Relaxed structures: Pnma ZrPtGe(100) on I4/mcm Ir3Si(110)

2 cells of ZrPtGe(100) on 2 of Ir3Si(110), with [001] along [1-10]; the film is strained by +0.1% and −3.8% in the plane and +2.0% along its normal. The learned potential PET-MAD placed the film on the substrate, for up to three pairs of terminations. DFT then relaxed up to 6 Å on each side of the interface, with the rest of the substrate held and the rest of the film rigid, and the same atoms of each slab alone.

The interface (16 Ge, 48 Ir, 16 Pt, 16 Si and 16 Zr atoms), relaxed in r2SCAN+rVV10:
112
Lattice="5.0305 5.4175 0 -5.8343 5.4175 0 0 0 40.32" pbc="T T F"
Ir -2.604 3.038 6.636
Ir -0.713 5.081 6.636
Ir 4.719 5.081 6.636
Ir -3.006 8.456 6.636
Si -0.264 2.765 6.774
Si -3.052 5.351 6.78
Si 2.38 5.351 6.78
Si -0.666 8.182 6.774
Ir -4.575 6.768 7.915
Ir 0.857 6.768 7.915
Ir -1.458 1.355 8.482
Ir 1.054 4.058 8.479
Ir -1.86 6.772 8.482
Ir 0.652 9.476 8.479
Ir -1.662 4.062 8.943
Ir 3.771 4.062 8.943
Ir 2.199 2.368 10.311
Ir -5.515 5.757 10.309
Ir -0.083 5.757 10.309
Ir 1.797 7.785 10.311
Si -0.185 2.692 10.355
Si -3.133 5.431 10.354
Si 2.3 5.431 10.354
Si -0.587 8.11 10.355
Ir -1.659 4.063 11.678
Ir 3.773 4.063 11.678
Ir -1.459 1.354 12.164
Ir -4.376 4.063 12.164
Ir 1.057 4.063 12.164
Ir -1.86 6.772 12.164
Ir 1.258 1.354 12.65
Ir 0.856 6.772 12.65
Si -0.201 2.709 14.012
Ir -2.587 3.065 14.012
Ir 2.846 3.065 14.012
Ir -0.732 5.062 14.012
Ir 4.7 5.062 14.012
Si -3.118 5.417 14.012
Si 2.314 5.418 14.012
Si -0.603 8.126 14.012
Ir 1.255 1.353 15.364
Ir 0.859 6.778 15.405
Ir 1.037 4.069 15.865
Ir -1.855 6.752 15.867
Ir 3.544 6.791 15.884
Ir 0.677 9.458 15.888
Ir 3.77 4.061 16.275
Ir -1.664 4.056 16.415
Si 2.278 5.442 17.613
Si -0.573 8.09 17.61
Ir 0.331 0.364 17.652
Ir 2.185 2.353 17.676
Si -0.237 2.694 17.766
Si -3.135 5.378 17.765
Ir -0.069 5.777 17.778
Ir 1.814 7.803 17.925
Ir -2.041 9.495 18.941
Ir -1.603 4.122 19.281
Ir 1.108 4.044 19.503
Ir -1.889 6.817 19.504
Ir 3.655 6.591 19.629
Ir 0.476 9.56 19.622
Ir 1.283 1.388 19.986
Zr 0.232 6.104 20.931
Ir 2.018 8.029 20.884
Zr 3.142 3.39 21.321
Zr -0.28 2.784 21.564
Zr -3.043 5.35 21.566
Pt 2.942 6.051 22.506
Pt -0.023 8.805 22.509
Ge 0.285 0.313 23
Ge -2.667 2.983 23.268
Ge 1.316 4.397 23.253
Ge -1.554 7.061 23.252
Pt -1.049 4.727 23.833
Pt 1.889 2.042 23.891
Zr 3.785 4.082 24.734
Zr 0.839 6.76 24.747
Zr -0.82 1.934 25.041
Zr -3.851 4.748 25.041
Pt 1.019 4.032 25.847
Pt -1.894 6.737 25.846
Ge -1.345 4.407 26.527
Ge 1.587 1.715 26.553
Ge 2.622 5.762 26.632
Ge -0.29 8.466 26.632
Pt 5.006 5.4 27.296
Pt 2.089 8.109 27.296
Zr 3.106 3.35 28.12
Zr 0.189 6.059 28.12
Zr -0.19 2.725 28.435
Zr -3.107 5.434 28.435
Pt 2.936 6.093 29.241
Pt 0.019 8.802 29.241
Ge 0.254 0.279 29.944
Ge -2.664 2.988 29.944
Ge 1.341 4.373 29.979
Ge -1.576 7.082 29.979
Pt 1.862 2.01 30.665
Pt -1.055 4.718 30.665
Zr 3.752 4.045 31.608
Zr 0.835 6.754 31.608
Zr -0.836 2.031 31.9
Zr -3.753 4.739 31.9
Pt 1.048 4.058 32.468
Pt -1.869 6.767 32.468
Ge 1.688 1.819 33.432
Ge -1.23 4.528 33.432
Pt 5.005 5.398 33.655
Ge 2.525 5.65 33.744
Pt 2.087 8.107 33.655
Ge -0.392 8.359 33.744

The slab of I4/mcm Ir3Si(110) alone (48 Ir and 16 Si atoms), relaxed in r2SCAN+rVV10:
64
Lattice="5.0305 5.4175 0 -5.8343 5.4175 0 0 0 26.88" pbc="T T F"
Ir -2.604 3.038 6.864
Ir -0.713 5.081 6.864
Ir 4.719 5.081 6.864
Ir -3.006 8.456 6.864
Si -0.264 2.765 7.003
Si -3.052 5.351 7.009
Si 2.38 5.351 7.009
Si -0.666 8.182 7.003
Ir -4.575 6.768 8.143
Ir 0.857 6.768 8.143
Ir -1.458 1.355 8.711
Ir 1.054 4.058 8.707
Ir -1.86 6.772 8.711
Ir 0.652 9.476 8.707
Ir -1.662 4.062 9.171
Ir 3.771 4.062 9.171
Ir 2.199 2.368 10.539
Ir -5.515 5.757 10.537
Ir -0.083 5.757 10.537
Ir 1.797 7.785 10.539
Si -0.185 2.692 10.584
Si -3.133 5.431 10.582
Si 2.3 5.431 10.582
Si -0.587 8.11 10.584
Ir -1.659 4.063 11.907
Ir 3.773 4.063 11.907
Ir -1.459 1.354 12.392
Ir -4.376 4.063 12.392
Ir 1.057 4.063 12.392
Ir -1.86 6.772 12.392
Ir 1.258 1.354 12.878
Ir 0.856 6.772 12.878
Si -0.201 2.709 14.241
Ir -2.587 3.065 14.241
Ir 2.846 3.065 14.241
Ir -0.732 5.062 14.241
Ir 4.7 5.062 14.241
Si -3.118 5.417 14.241
Si 2.314 5.418 14.241
Si -0.603 8.126 14.241
Ir -4.573 6.768 15.62
Ir 0.859 6.769 15.617
Ir -1.452 1.359 16.123
Ir 1.052 4.056 16.123
Ir -1.853 6.777 16.123
Ir 0.65 9.473 16.122
Ir -1.653 4.057 16.575
Ir -2.056 9.476 16.561
Si -0.152 2.663 17.82
Si -3.099 5.4 17.841
Si 2.342 5.392 17.847
Si -0.569 8.094 17.831
Ir -5.536 5.713 17.989
Ir -0.099 5.724 17.985
Ir -3.592 7.807 17.989
Ir 1.829 7.801 17.985
Ir -1.245 3.68 19.602
Ir -1.64 9.091 19.632
Ir -4.015 4.418 19.773
Ir 1.413 4.424 19.776
Ir -2.189 6.387 19.774
Ir 3.238 6.391 19.776
Ir 0.708 1.865 20.028
Ir 0.316 7.272 20.031

The strained slab of Pnma ZrPtGe(100) alone (16 Ge, 16 Pt and 16 Zr atoms), relaxed in r2SCAN+rVV10:
48
Lattice="5.0305 5.4175 0 -5.8343 5.4175 0 0 0 25.6" pbc="T T F"
Zr 3.255 3.514 6.67
Zr 0.338 6.223 6.67
Zr -0.242 2.673 6.867
Zr -3.159 5.382 6.867
Pt 2.9 6.057 7.587
Pt -0.017 8.766 7.587
Ge 0.251 0.279 8.15
Ge -2.666 2.988 8.15
Ge 1.283 4.314 8.384
Ge -1.634 7.023 8.384
Pt 1.841 1.99 9.075
Pt -1.077 4.699 9.075
Zr 3.757 4.055 9.893
Zr 0.84 6.764 9.893
Zr -0.9 1.964 10.171
Zr -3.817 4.672 10.171
Pt 1.011 4.021 10.995
Pt -1.906 6.73 10.995
Ge 1.555 1.682 11.687
Ge -1.362 4.391 11.687
Ge 2.611 5.746 11.782
Ge -0.306 8.455 11.782
Pt 4.984 5.379 12.44
Pt 2.067 8.087 12.44
Zr 3.085 3.329 13.264
Zr 0.168 6.038 13.264
Zr -0.212 2.704 13.579
Zr -3.129 5.413 13.579
Pt 2.915 6.072 14.385
Pt -0.002 8.781 14.385
Ge 0.232 0.258 15.088
Ge -2.685 2.966 15.088
Ge 1.319 4.352 15.123
Ge -1.598 7.061 15.123
Pt 1.841 1.988 15.809
Pt -1.076 4.697 15.809
Zr 3.731 4.024 16.752
Zr 0.814 6.733 16.752
Zr -0.857 2.01 17.044
Zr -3.774 4.718 17.044
Pt 1.027 4.037 17.612
Pt -1.89 6.746 17.612
Ge 1.666 1.798 18.576
Ge -1.251 4.506 18.576
Pt 4.983 5.377 18.799
Pt 2.066 8.085 18.799
Ge 2.503 5.629 18.889
Ge -0.414 8.337 18.889

The interface (16 Ge, 48 Ir, 16 Pt, 16 Si and 16 Zr atoms), relaxed in r2SCAN+rVV10:
112
Lattice="5.0305 5.4175 0 -5.8343 5.4175 0 0 0 40.96" pbc="T T F"
Ir -1.458 1.354 6.64
Ir -1.859 6.772 6.64
Ir -4.578 6.768 6.905
Ir 0.854 6.768 6.905
Si -0.201 2.756 8.183
Ir -2.601 3.059 8.196
Ir 2.832 3.059 8.196
Ir -0.72 5.066 8.196
Si -3.118 5.37 8.182
Si 2.314 5.37 8.182
Si -0.603 8.174 8.183
Ir -1.121 10.483 8.196
Ir -4.575 6.77 9.575
Ir 0.857 6.77 9.575
Ir 1.054 4.062 9.989
Ir 0.652 9.479 9.989
Ir -1.458 1.357 10.088
Ir -1.86 6.774 10.088
Ir -1.662 4.063 10.529
Ir 3.77 4.063 10.529
Ir 0.331 0.356 11.885
Ir 2.185 2.353 11.885
Si -0.201 2.709 11.885
Si -3.118 5.417 11.885
Si 2.314 5.418 11.885
Ir -0.071 5.773 11.885
Ir 1.783 7.77 11.885
Si -0.603 8.126 11.885
Ir -1.659 4.063 13.248
Ir 3.773 4.063 13.248
Ir -1.459 1.354 13.734
Ir -4.376 4.063 13.734
Ir 1.057 4.063 13.734
Ir -1.86 6.772 13.734
Ir 1.258 1.354 14.219
Ir 0.856 6.772 14.219
Si -3.15 5.383 15.534
Si -0.2 2.7 15.593
Ir -2.611 3.06 15.583
Ir 2.836 3.089 15.596
Ir -0.741 5.053 15.585
Si 2.358 5.442 15.55
Si -0.606 8.081 15.557
Ir -1.08 10.449 15.609
Ir -4.54 6.733 16.998
Ir 0.884 6.726 16.963
Ir -1.41 1.357 17.332
Ir 1.024 4.042 17.449
Ir -1.856 6.797 17.386
Ir 0.626 9.401 17.477
Ir -1.688 4.109 17.92
Ir 3.699 4.114 17.947
Si -3.334 5.556 18.973
Si -0.167 2.921 19.227
Ir -0.048 5.801 19.327
Ir 2.027 7.585 19.281
Si -1.072 7.922 19.278
Ir 2.161 2.4 19.413
Si 2.324 5.245 19.51
Ir -0.362 0.615 19.739
Ir 0.39 9.418 20.223
Ir -1.824 4.189 20.616
Ir 1.063 4.237 21.254
Ir -1.812 6.935 21.287
Zr 0.901 7.152 21.842
Zr -0.659 2.123 21.9
Zr 3.871 4.217 21.891
Zr -3.755 5.283 22.187
Pt -0.951 5.012 23.09
Pt 1.934 2.376 23.187
Ge 1.439 4.747 23.659
Ge -1.49 7.379 23.733
Ge -2.566 3.313 23.792
Ge 0.246 0.576 23.962
Pt 2.941 6.445 24.467
Pt 0.111 9.082 24.485
Zr -0.112 3.071 25.321
Zr -3.03 5.742 25.382
Zr 3.198 3.684 25.628
Zr 0.252 6.377 25.643
Pt 0.055 0.301 26.509
Pt -2.857 3.015 26.464
Ge 2.712 6.105 27.134
Ge -0.187 8.8 27.139
Ge 1.661 2.044 27.235
Ge -1.253 4.734 27.245
Pt 1.122 4.378 27.904
Pt -1.795 7.087 27.904
Zr -0.778 2.329 28.728
Zr -3.695 5.037 28.728
Zr 3.873 4.412 29.042
Zr 0.956 7.121 29.042
Pt 1.969 2.363 29.849
Pt -0.948 5.071 29.849
Ge 0.374 0.643 30.586
Ge -2.543 3.351 30.586
Ge 1.4 4.675 30.552
Ge -1.517 7.384 30.552
Pt 3.009 6.405 31.273
Pt 0.092 9.114 31.273
Zr -0.132 3.023 32.216
Zr -3.049 5.732 32.216
Zr 3.228 3.718 32.507
Zr 0.311 6.426 32.507
Pt 0.082 0.328 33.075
Pt -2.836 3.036 33.075
Ge 2.834 6.215 34.039
Ge -0.083 8.924 34.039
Pt 1.121 4.376 34.263
Pt -1.797 7.085 34.263
Ge 1.558 1.919 34.352
Ge -1.359 4.628 34.352

The slab of I4/mcm Ir3Si(110) alone (48 Ir and 16 Si atoms), relaxed in r2SCAN+rVV10:
64
Lattice="5.0305 5.4175 0 -5.8343 5.4175 0 0 0 28" pbc="T T F"
Ir -1.458 1.354 6.905
Ir -1.859 6.772 6.905
Ir -4.578 6.768 7.171
Ir 0.854 6.768 7.171
Si -0.201 2.756 8.448
Si -3.118 5.37 8.448
Si 2.314 5.37 8.448
Si -0.603 8.174 8.448
Ir -2.601 3.059 8.461
Ir 2.832 3.059 8.461
Ir -0.72 5.066 8.462
Ir -1.121 10.483 8.462
Ir -4.575 6.77 9.841
Ir 0.857 6.77 9.841
Ir 1.054 4.062 10.255
Ir 0.652 9.479 10.255
Ir -1.458 1.357 10.353
Ir -1.86 6.774 10.353
Ir -1.662 4.063 10.795
Ir 3.77 4.063 10.795
Ir 0.331 0.356 12.151
Ir 2.185 2.353 12.151
Si -0.201 2.709 12.151
Si -3.118 5.417 12.151
Si 2.314 5.418 12.151
Ir -0.071 5.773 12.151
Ir 1.783 7.77 12.151
Si -0.603 8.126 12.151
Ir -1.659 4.063 13.514
Ir 3.773 4.063 13.514
Ir -1.459 1.354 13.999
Ir -4.376 4.063 13.999
Ir 1.057 4.063 13.999
Ir -1.86 6.772 13.999
Ir 1.258 1.354 14.485
Ir 0.856 6.772 14.485
Si -0.208 2.694 15.834
Si -3.105 5.431 15.831
Si 2.328 5.431 15.831
Si -0.61 8.111 15.834
Ir -2.587 3.071 15.866
Ir 2.845 3.071 15.866
Ir -0.728 5.055 15.866
Ir -1.13 10.472 15.866
Ir -4.572 6.766 17.202
Ir 0.861 6.766 17.202
Ir 1.052 4.054 17.691
Ir 0.651 9.472 17.692
Ir -1.455 1.352 17.751
Ir -1.857 6.77 17.752
Ir -1.662 4.062 18.194
Ir 3.77 4.062 18.194
Si -0.185 2.668 19.535
Si -3.123 5.454 19.542
Si 2.309 5.454 19.542
Si -0.587 8.085 19.535
Ir 0.309 0.358 19.578
Ir -0.093 5.776 19.577
Ir -3.619 7.76 19.58
Ir 1.814 7.76 19.58
Ir -1.652 4.058 20.842
Ir -2.053 9.476 20.842
Ir -4.37 4.059 21.074
Ir 1.063 4.059 21.074

The interface (16 Ge, 48 Ir, 16 Pt, 16 Si and 16 Zr atoms), relaxed in r2SCAN+rVV10:
112
Lattice="5.0305 5.4175 0 -5.8343 5.4175 0 0 0 43.2" pbc="T T F"
Ir -1.458 1.354 7.537
Ir -1.859 6.772 7.537
Ir -4.578 6.768 7.802
Ir 0.854 6.768 7.802
Si -0.201 2.756 9.079
Ir -2.601 3.059 9.092
Ir 2.832 3.059 9.092
Ir -0.72 5.066 9.093
Si -3.118 5.37 9.079
Si 2.314 5.37 9.079
Si -0.603 8.174 9.079
Ir -1.121 10.483 9.093
Ir -4.575 6.77 10.472
Ir 0.857 6.77 10.472
Ir 1.054 4.062 10.886
Ir 0.652 9.479 10.886
Ir -1.458 1.357 10.984
Ir -1.86 6.774 10.984
Ir -1.662 4.063 11.425
Ir 3.77 4.063 11.425
Ir 0.331 0.356 12.782
Ir 2.185 2.353 12.782
Si -0.201 2.709 12.782
Si -3.118 5.417 12.782
Si 2.314 5.418 12.782
Ir -0.071 5.773 12.782
Ir 1.783 7.77 12.782
Si -0.603 8.126 12.782
Ir -1.659 4.063 14.145
Ir 3.773 4.063 14.145
Ir -1.459 1.354 14.63
Ir -4.376 4.063 14.63
Ir 1.057 4.063 14.63
Ir -1.86 6.772 14.63
Ir 1.258 1.354 15.116
Ir 0.856 6.772 15.116
Si -3.089 5.422 16.401
Si 2.348 5.417 16.449
Si -0.193 2.695 16.505
Ir -2.583 3.075 16.496
Ir -0.722 5.059 16.487
Si -0.595 8.101 16.46
Ir -2.97 8.477 16.485
Ir -1.118 10.462 16.497
Ir -4.528 6.715 17.835
Ir 0.904 6.745 17.855
Ir -1.451 1.368 18.333
Ir 1.064 4.025 18.277
Ir -1.782 6.782 18.354
Ir 0.645 9.427 18.37
Ir -1.657 4.055 18.846
Ir 3.763 4.082 18.86
Si -3.221 5.456 19.925
Si -0.118 2.738 20.034
Si -0.454 8.05 20.046
Ir -3.591 7.775 20.145
Ir 0.241 0.425 20.206
Ir 0.053 5.699 20.2
Ir 1.907 7.713 20.345
Si 2.515 5.418 20.401
Ir -1.85 9.205 21.602
Ir -4.072 4.316 21.792
Ir -1.293 3.566 21.861
Zr -1.54 6.328 22.148
Ir 1.249 4.585 22.315
Zr 1.272 1.852 22.523
Pt 1.744 7.627 23.36
Pt -0.943 10.569 23.773
Ge -0.943 2.099 23.984
Ge -2.573 8.734 23.957
Ge -3.525 4.677 24.053
Ge 0.293 5.869 24.201
Pt -2.071 6.454 24.936
Pt 0.942 3.546 24.975
Zr 2.778 5.677 25.644
Zr -0.136 8.406 25.644
Zr -1.895 3.65 26.021
Zr -4.808 6.364 26.026
Pt 0.014 5.69 26.819
Pt -2.876 8.381 26.92
Ge 0.557 3.35 27.528
Ge -2.35 6.037 27.536
Ge 1.625 7.393 27.569
Ge -1.291 10.107 27.589
Pt -1.04 1.606 28.268
Pt -3.957 4.315 28.268
Zr 2.091 4.974 29.092
Zr -0.826 7.683 29.092
Zr -1.205 4.349 29.407
Zr -4.122 7.058 29.407
Pt 1.921 7.722 30.226
Pt -0.996 10.431 30.226
Ge -0.751 1.918 30.905
Ge -3.668 4.627 30.905
Ge 0.32 5.993 30.964
Ge -2.597 8.702 30.964
Pt 0.863 3.653 31.642
Pt -2.054 6.362 31.642
Zr 2.741 5.678 32.53
Zr -0.176 8.387 32.53
Zr -1.865 3.643 32.842
Zr -4.782 6.352 32.842
Pt 0.01 5.664 33.527
Pt -2.907 8.373 33.527
Ge 0.562 3.332 34.44
Ge -2.356 6.041 34.44
Pt -1.053 1.592 34.624
Pt -3.97 4.3 34.624
Ge 1.577 7.347 34.756
Ge -1.34 10.056 34.756
Zr 2.083 4.969 35.703
Zr -0.834 7.678 35.703

The strained slab of Pnma ZrPtGe(100) alone (16 Ge, 16 Pt and 16 Zr atoms), relaxed in r2SCAN+rVV10:
48
Lattice="5.0305 5.4175 0 -5.8343 5.4175 0 0 0 26.88" pbc="T T F"
Zr -0.432 7.928 6.951
Zr -4.139 6.922 7.103
Pt -0.84 10.392 8.036
Ge -0.699 1.97 8.104
Ge -3.415 4.546 8.069
Pt 1.936 7.553 8.095
Ge -2.668 8.811 8.134
Ge 0.278 5.709 8.335
Pt -2.022 6.418 9.056
Pt 0.945 3.534 9.194
Zr 2.846 5.596 9.896
Zr -0.135 8.328 9.98
Zr -1.814 3.624 10.215
Zr -4.652 6.226 10.275
Pt 0.124 5.591 11.052
Pt -2.813 8.307 11.137
Ge 0.64 3.255 11.77
Ge -2.238 5.97 11.753
Ge 1.729 7.329 11.818
Ge -1.212 10.044 11.852
Pt -0.944 1.538 12.513
Pt -3.861 4.247 12.513
Zr 2.187 4.906 13.336
Zr -0.73 7.615 13.336
Zr -1.109 4.281 13.651
Zr -4.026 6.99 13.651
Pt 2.017 7.654 14.471
Pt -0.9 10.363 14.471
Ge -0.655 1.85 15.15
Ge -3.572 4.559 15.15
Ge 0.416 5.925 15.208
Ge -2.501 8.634 15.208
Pt 0.959 3.585 15.886
Pt -1.958 6.294 15.886
Zr 2.837 5.611 16.774
Zr -0.08 8.319 16.774
Zr -1.769 3.575 17.087
Zr -4.686 6.284 17.087
Pt 0.106 5.596 17.771
Pt -2.811 8.305 17.771
Ge 0.658 3.264 18.685
Ge -2.259 5.973 18.685
Pt -0.957 1.524 18.868
Pt -3.874 4.232 18.868
Ge 1.673 7.279 19
Ge -1.244 9.988 19
Zr 2.179 4.901 19.948
Zr -0.738 7.61 19.948
